Relaxed surfaces of Cd2TeSe (P-4m2)

Miller indices refer to the conventional cell with roughly a = 4.5 Å, c = 6.3 Å. A slab's termination, or an adsorbate's site, needn't be the most stable one. Unless it was free, the lattice is the bulk crystal's, which may come from another functional.

A (100) slab (8 Cd, 4 Se and 4 Te atoms), relaxed in r2SCAN+rVV10 with the first 8 atoms held:
16
Lattice="4.4699 0 0 0 6.2841 0 0 0 30.0247" pbc="T T F"
Te 0 0 11.66
Cd 2.235 1.684 11.66
Se 2.235 3.142 13.895
Cd 0 4.601 13.895
Te 0 0 16.13
Cd 2.235 1.684 16.13
Se 2.235 3.142 18.365
Cd 0 4.601 18.365
Te 0 6.198 6.914
Cd 2.235 1.226 7.851
Cd 0 4.717 9.283
Se 2.235 3.229 9.505
Te 0 0.012 20.607
Cd 2.235 1.715 20.635
Cd 0 4.164 22.368
Se 2.235 2.98 22.946

A (112) slab (14 Cd, 7 Se and 7 Te atoms), relaxed in r2SCAN+rVV10:
28
Lattice="6.3214 0 0 0 8.9135 0 0 0 27.9095" pbc="T T F"
Te 0.084 4.493 6.937
Se 0.032 8.785 7.181
Cd 5.255 2.134 7.776
Cd 5.013 6.68 7.888
Cd 1.418 4.497 9.395
Cd 1.516 8.774 9.35
Te 3.069 2.206 9.481
Se 3.057 6.609 9.59
Se 6.252 4.378 11.656
Cd 4.701 6.547 11.713
Te 6.269 8.874 11.719
Cd 4.631 2.245 11.813
Cd 1.473 4.301 13.833
Se 3.066 2.162 13.955
Te 3.053 6.619 13.955
Cd 1.473 0.023 14.077
Cd 4.631 2.08 16.097
Te 6.269 4.364 16.19
Cd 4.701 6.691 16.197
Se 6.252 8.86 16.254
Se 3.057 6.629 18.319
Te 3.069 2.119 18.429
Cd 1.418 8.741 18.514
Cd 1.516 4.464 18.559
Cd 5.013 6.558 20.022
Cd 5.255 2.191 20.133
Se 0.032 4.453 20.728
Te 0.084 8.745 20.973

A (100) slab (16 Cd, 8 Se and 8 Te atoms), relaxed in r2SCAN+rVV10:
32
Lattice="4.4699 0 0 0 12.5682 0 0 0 32.2597" pbc="T T F"
Te 0 12.484 6.885
Cd 2.235 1.077 7.906
Cd 0 10.735 9.133
Se 2.235 9.343 9.218
Se 2.235 3.154 9.536
Cd 0 4.403 10.029
Cd 2.235 8.259 11.533
Te 0 12.559 11.473
Te 0 6.489 11.755
Cd 2.235 1.616 11.853
Cd 0 11.005 13.791
Se 2.235 3.251 13.932
Se 2.235 9.542 13.877
Cd 0 4.729 13.959
Te 0 0.106 16.057
Cd 2.235 8.074 16.081
Cd 2.235 1.79 16.179
Te 0 6.39 16.202
Se 2.235 9.535 18.328
Cd 0 11.013 18.301
Se 2.235 3.258 18.383
Cd 0 4.721 18.468
Cd 2.235 7.9 20.407
Te 0 0.205 20.505
Cd 2.235 1.974 20.727
Te 0 6.275 20.787
Cd 0 10.687 22.231
Se 2.235 9.438 22.723
Se 2.235 3.059 23.042
Cd 0 4.451 23.126
Cd 2.235 7.361 24.354
Te 0 6.2 25.374

A (110) slab (10 Cd, 5 Se and 5 Te atoms), relaxed in r2SCAN+rVV10:
20
Lattice="6.2841 0 0 0 6.3214 0 0 0 30.1836" pbc="T T F"
Cd 4.747 1.457 8.621
Te 0.232 3.404 8.556
Se 2.936 6.127 8.86
Cd 1.651 1.67 10.328
Cd 4.646 4.663 10.332
Te 6.265 0.039 11.91
Se 3.172 3.143 11.954
Cd 1.694 4.768 13.462
Cd 4.611 1.576 13.559
Te 0 3.217 15.092
Se 3.142 6.307 15.092
Cd 1.673 1.576 16.624
Cd 4.59 4.768 16.721
Se 3.112 3.143 18.23
Te 0.019 0.039 18.274
Cd 4.633 1.67 19.856
Cd 1.638 4.663 19.852
Se 3.348 6.127 21.324
Cd 1.537 1.457 21.562
Te 6.052 3.404 21.628

A (001) slab (8 Cd, 4 Se and 4 Te atoms), relaxed in r2SCAN+rVV10 with the first 6 atoms held:
16
Lattice="6.3214 0 0 0 6.3214 0 0 0 26.9482" pbc="T T F"
Te 0 0 11.791
Te 3.161 3.161 11.791
Cd 1.58 1.58 13.474
Cd 4.741 4.741 13.474
Se 3.161 0 14.933
Se 0 3.161 14.933
Cd 4.741 4.741 8.494
Se 3.005 0.155 8.57
Se 0.155 3.005 8.57
Cd 4.741 1.58 10.078
Cd 1.58 4.741 10.078
Cd 4.741 1.58 16.413
Cd 1.58 4.741 16.413
Te 3.434 3.434 18.141
Te 6.048 6.048 18.141
Cd 1.58 1.58 18.234
